Relaxed surfaces of KTa4N16Si8 (P-6m2)

Miller indices refer to the conventional cell with roughly a = 5.9 Å, c = 11.5 Å. A slab's termination, or an adsorbate's site, needn't be the most stable one. Unless it was free, the lattice is the bulk crystal's, which may come from another functional.

A (0001) slab (2 K, 32 N, 16 Si and 8 Ta atoms), relaxed in RPBE:
58
Lattice="5.9608 0 0 0 10.3199 0 0 0 27.9799" pbc="T T F"
K 2.98 5.162 8.12
N 1.49 0.861 10.437
N 4.471 0.861 10.437
N 0 3.445 10.436
N 2.98 3.454 10.422
N 1.5 6.013 10.418
N 4.46 6.013 10.418
N 0 8.599 10.433
N 2.98 8.596 10.438
Si 0 1.711 10.983
Si 2.98 1.709 10.98
Si 1.48 4.292 11.018
Si 4.481 4.292 11.018
Si 0 6.891 10.979
Si 2.98 6.9 11.016
Si 1.489 9.463 10.981
Si 4.472 9.463 10.981
N 0 1.723 12.716
N 2.98 1.727 12.711
N 1.49 4.299 12.728
N 4.47 4.299 12.728
N 0 6.872 12.705
N 2.98 6.878 12.727
N 1.492 9.459 12.716
N 4.469 9.459 12.716
Ta 2.98 0.003 13.99
Ta 1.492 2.572 13.99
Ta 4.469 2.572 13.99
Ta 0 5.166 13.99
Ta 2.98 5.161 13.99
Ta 1.484 7.741 13.99
Ta 4.477 7.741 13.99
Ta 0 10.317 13.99
N 0 1.723 15.264
N 2.98 1.727 15.269
N 1.49 4.299 15.252
N 4.47 4.299 15.252
N 0 6.872 15.274
N 2.98 6.878 15.253
N 1.492 9.459 15.264
N 4.469 9.459 15.264
Si 0 1.711 16.997
Si 2.98 1.709 17
Si 1.48 4.292 16.962
Si 4.481 4.292 16.962
Si 0 6.891 17.001
Si 2.98 6.9 16.963
Si 1.489 9.463 16.999
Si 4.472 9.463 16.999
N 1.49 0.861 17.543
N 4.471 0.861 17.543
N 0 3.445 17.544
N 0 8.599 17.547
N 2.98 8.596 17.542
N 2.98 3.454 17.558
N 1.5 6.013 17.562
N 4.46 6.013 17.562
K 2.98 5.162 19.86

A (0001) slab with O added as an adsorbate (4 K, 64 N, 1 O, 32 Si and 16 Ta atoms), relaxed in RPBE with the first 66 atoms held:
117
Lattice="5.9608 10.3199 0 -5.9608 10.3199 0 0 0 27.9799" pbc="T T F"
K -2.98 5.162 6.87
K 2.98 5.162 6.87
N 0 3.445 9.186
N -1.5 6.013 9.168
N 1.5 6.013 9.168
N -2.98 8.596 9.188
N 0 8.599 9.183
N 2.98 8.596 9.188
N -4.471 11.181 9.187
N -1.49 11.181 9.187
N 1.49 11.181 9.187
N 4.471 11.181 9.187
N -2.98 13.774 9.172
N 0 13.765 9.186
N 2.98 13.774 9.172
N -1.5 16.333 9.168
N 1.5 16.333 9.168
N 0 18.919 9.183
Si 0 1.711 9.733
Si 0 6.891 9.729
Si -4.472 9.463 9.731
Si -1.489 9.463 9.731
Si 1.489 9.463 9.731
Si 4.472 9.463 9.731
Si -2.98 12.028 9.73
Si 0 12.031 9.733
Si 2.98 12.028 9.73
Si 0 17.211 9.729
Si -1.48 4.292 9.768
Si 1.48 4.292 9.768
Si -2.98 6.9 9.766
Si 2.98 6.9 9.766
Si -1.48 14.612 9.768
Si 1.48 14.612 9.768
N 0 1.723 11.466
N -1.49 4.299 11.478
N 1.49 4.299 11.478
N -2.98 6.878 11.477
N 0 6.872 11.455
N 2.98 6.878 11.477
N -4.469 9.459 11.466
N -1.492 9.459 11.466
N 1.492 9.459 11.466
N 4.469 9.459 11.466
N -2.98 12.047 11.461
N 0 12.043 11.466
N 2.98 12.047 11.461
N -1.49 14.619 11.478
N 1.49 14.619 11.478
N 0 17.192 11.455
Ta -2.98 5.161 12.74
Ta 0 5.166 12.74
Ta 2.98 5.161 12.74
Ta -1.484 7.741 12.74
Ta 1.484 7.741 12.74
Ta -2.98 10.323 12.74
Ta 0 10.317 12.74
Ta 2.98 10.323 12.74
Ta -4.469 12.892 12.74
Ta -1.492 12.892 12.74
Ta 1.492 12.892 12.74
Ta 4.469 12.892 12.74
Ta 0 15.485 12.74
Ta -1.484 18.061 12.74
Ta 1.484 18.061 12.74
Ta 0 20.637 12.74
N 0 6.872 13.837
N 0 1.727 14.01
N -1.499 4.301 14.003
N 1.499 4.301 14.003
N -2.984 6.872 13.995
N 2.984 6.872 13.995
N -4.463 9.455 14.011
N -1.483 9.461 14.013
N 1.483 9.461 14.013
N 4.463 9.455 14.011
N -2.98 12.043 14.007
N 0 12.042 14.006
N 2.98 12.043 14.007
N -1.491 14.621 14.005
N 1.491 14.621 14.005
N 0 17.195 14.011
Si -1.483 4.315 15.74
Si 1.483 4.315 15.74
Si -2.962 6.883 15.723
Si 2.962 6.883 15.723
Si -1.489 14.615 15.742
Si 1.489 14.615 15.742
Si 0 1.721 15.753
Si -1.471 9.439 15.766
Si 1.471 9.439 15.766
Si -4.468 9.46 15.754
Si 4.468 9.46 15.754
Si -2.977 12.035 15.752
Si 0 12.034 15.753
Si 2.977 12.035 15.752
Si 0 17.202 15.751
N 0 3.452 16.277
N -1.528 6.007 16.336
N 1.528 6.007 16.336
N -2.975 8.588 16.283
N 0 8.609 16.35
N 2.975 8.588 16.283
N -4.47 11.181 16.277
N -1.49 11.175 16.27
N 1.49 11.175 16.27
N 4.47 11.181 16.277
N -2.983 13.765 16.282
N 0 13.761 16.277
N 2.983 13.765 16.282
N -1.499 16.341 16.288
N 1.499 16.341 16.288
N 0 18.918 16.282
Si 0 6.876 16.91
O 0 6.733 18.517
K -2.409 5.906 18.967
K 2.409 5.906 18.967

A (0001) slab (4 K, 64 N, 32 Si and 16 Ta atoms), relaxed in RPBE with the first 66 atoms held:
116
Lattice="5.9608 10.3199 0 -5.9608 10.3199 0 0 0 27.9799" pbc="T T F"
K -2.98 5.162 6.87
K 2.98 5.162 6.87
N 0 3.445 9.186
N -1.5 6.013 9.168
N 1.5 6.013 9.168
N -2.98 8.596 9.188
N 0 8.599 9.183
N 2.98 8.596 9.188
N -4.471 11.181 9.187
N -1.49 11.181 9.187
N 1.49 11.181 9.187
N 4.471 11.181 9.187
N -2.98 13.774 9.172
N 0 13.765 9.186
N 2.98 13.774 9.172
N -1.5 16.333 9.168
N 1.5 16.333 9.168
N 0 18.919 9.183
Si 0 1.711 9.733
Si 0 6.891 9.729
Si -4.472 9.463 9.731
Si -1.489 9.463 9.731
Si 1.489 9.463 9.731
Si 4.472 9.463 9.731
Si -2.98 12.028 9.73
Si 0 12.031 9.733
Si 2.98 12.028 9.73
Si 0 17.211 9.729
Si -1.48 4.292 9.768
Si 1.48 4.292 9.768
Si -2.98 6.9 9.766
Si 2.98 6.9 9.766
Si -1.48 14.612 9.768
Si 1.48 14.612 9.768
N 0 1.723 11.466
N -1.49 4.299 11.478
N 1.49 4.299 11.478
N -2.98 6.878 11.477
N 0 6.872 11.455
N 2.98 6.878 11.477
N -4.469 9.459 11.466
N -1.492 9.459 11.466
N 1.492 9.459 11.466
N 4.469 9.459 11.466
N -2.98 12.047 11.461
N 0 12.043 11.466
N 2.98 12.047 11.461
N -1.49 14.619 11.478
N 1.49 14.619 11.478
N 0 17.192 11.455
Ta -2.98 5.161 12.74
Ta 0 5.166 12.74
Ta 2.98 5.161 12.74
Ta -1.484 7.741 12.74
Ta 1.484 7.741 12.74
Ta -2.98 10.323 12.74
Ta 0 10.317 12.74
Ta 2.98 10.323 12.74
Ta -4.469 12.892 12.74
Ta -1.492 12.892 12.74
Ta 1.492 12.892 12.74
Ta 4.469 12.892 12.74
Ta 0 15.485 12.74
Ta -1.484 18.061 12.74
Ta 1.484 18.061 12.74
Ta 0 20.637 12.74
N 0 6.871 13.835
N 0 1.728 14.01
N -1.498 4.301 14.001
N 1.498 4.301 14.001
N -2.982 6.872 13.999
N 2.982 6.872 13.999
N -4.463 9.456 14.011
N -1.481 9.461 14.014
N 1.481 9.461 14.014
N 4.463 9.456 14.011
N -2.981 12.045 14.009
N 0 12.042 14.007
N 2.981 12.045 14.009
N -1.492 14.62 14.002
N 1.492 14.62 14.002
N 0 17.195 14.014
Si -1.48 4.325 15.731
Si 1.48 4.325 15.731
Si -2.955 6.882 15.73
Si 2.955 6.882 15.73
Si -1.486 14.615 15.73
Si 1.486 14.615 15.73
Si 0 1.721 15.752
Si -1.465 9.439 15.771
Si 1.465 9.439 15.771
Si -4.466 9.458 15.754
Si 4.466 9.458 15.754
Si -2.977 12.033 15.752
Si 0 12.03 15.752
Si 2.977 12.033 15.752
Si 0 17.204 15.753
N 0 3.455 16.281
N -2.974 8.589 16.28
N 2.974 8.589 16.28
N -4.47 11.181 16.279
N -1.492 11.18 16.273
N 1.492 11.18 16.273
N 4.47 11.181 16.279
N -2.982 13.767 16.293
N 0 13.762 16.281
N 2.982 13.767 16.293
N -1.496 16.337 16.296
N 1.496 16.337 16.296
N 0 18.919 16.282
N -1.544 5.992 16.363
N 1.544 5.992 16.363
N 0 8.624 16.367
Si 0 6.888 17.081
K -2.738 5.3 18.746
K 2.738 5.3 18.746
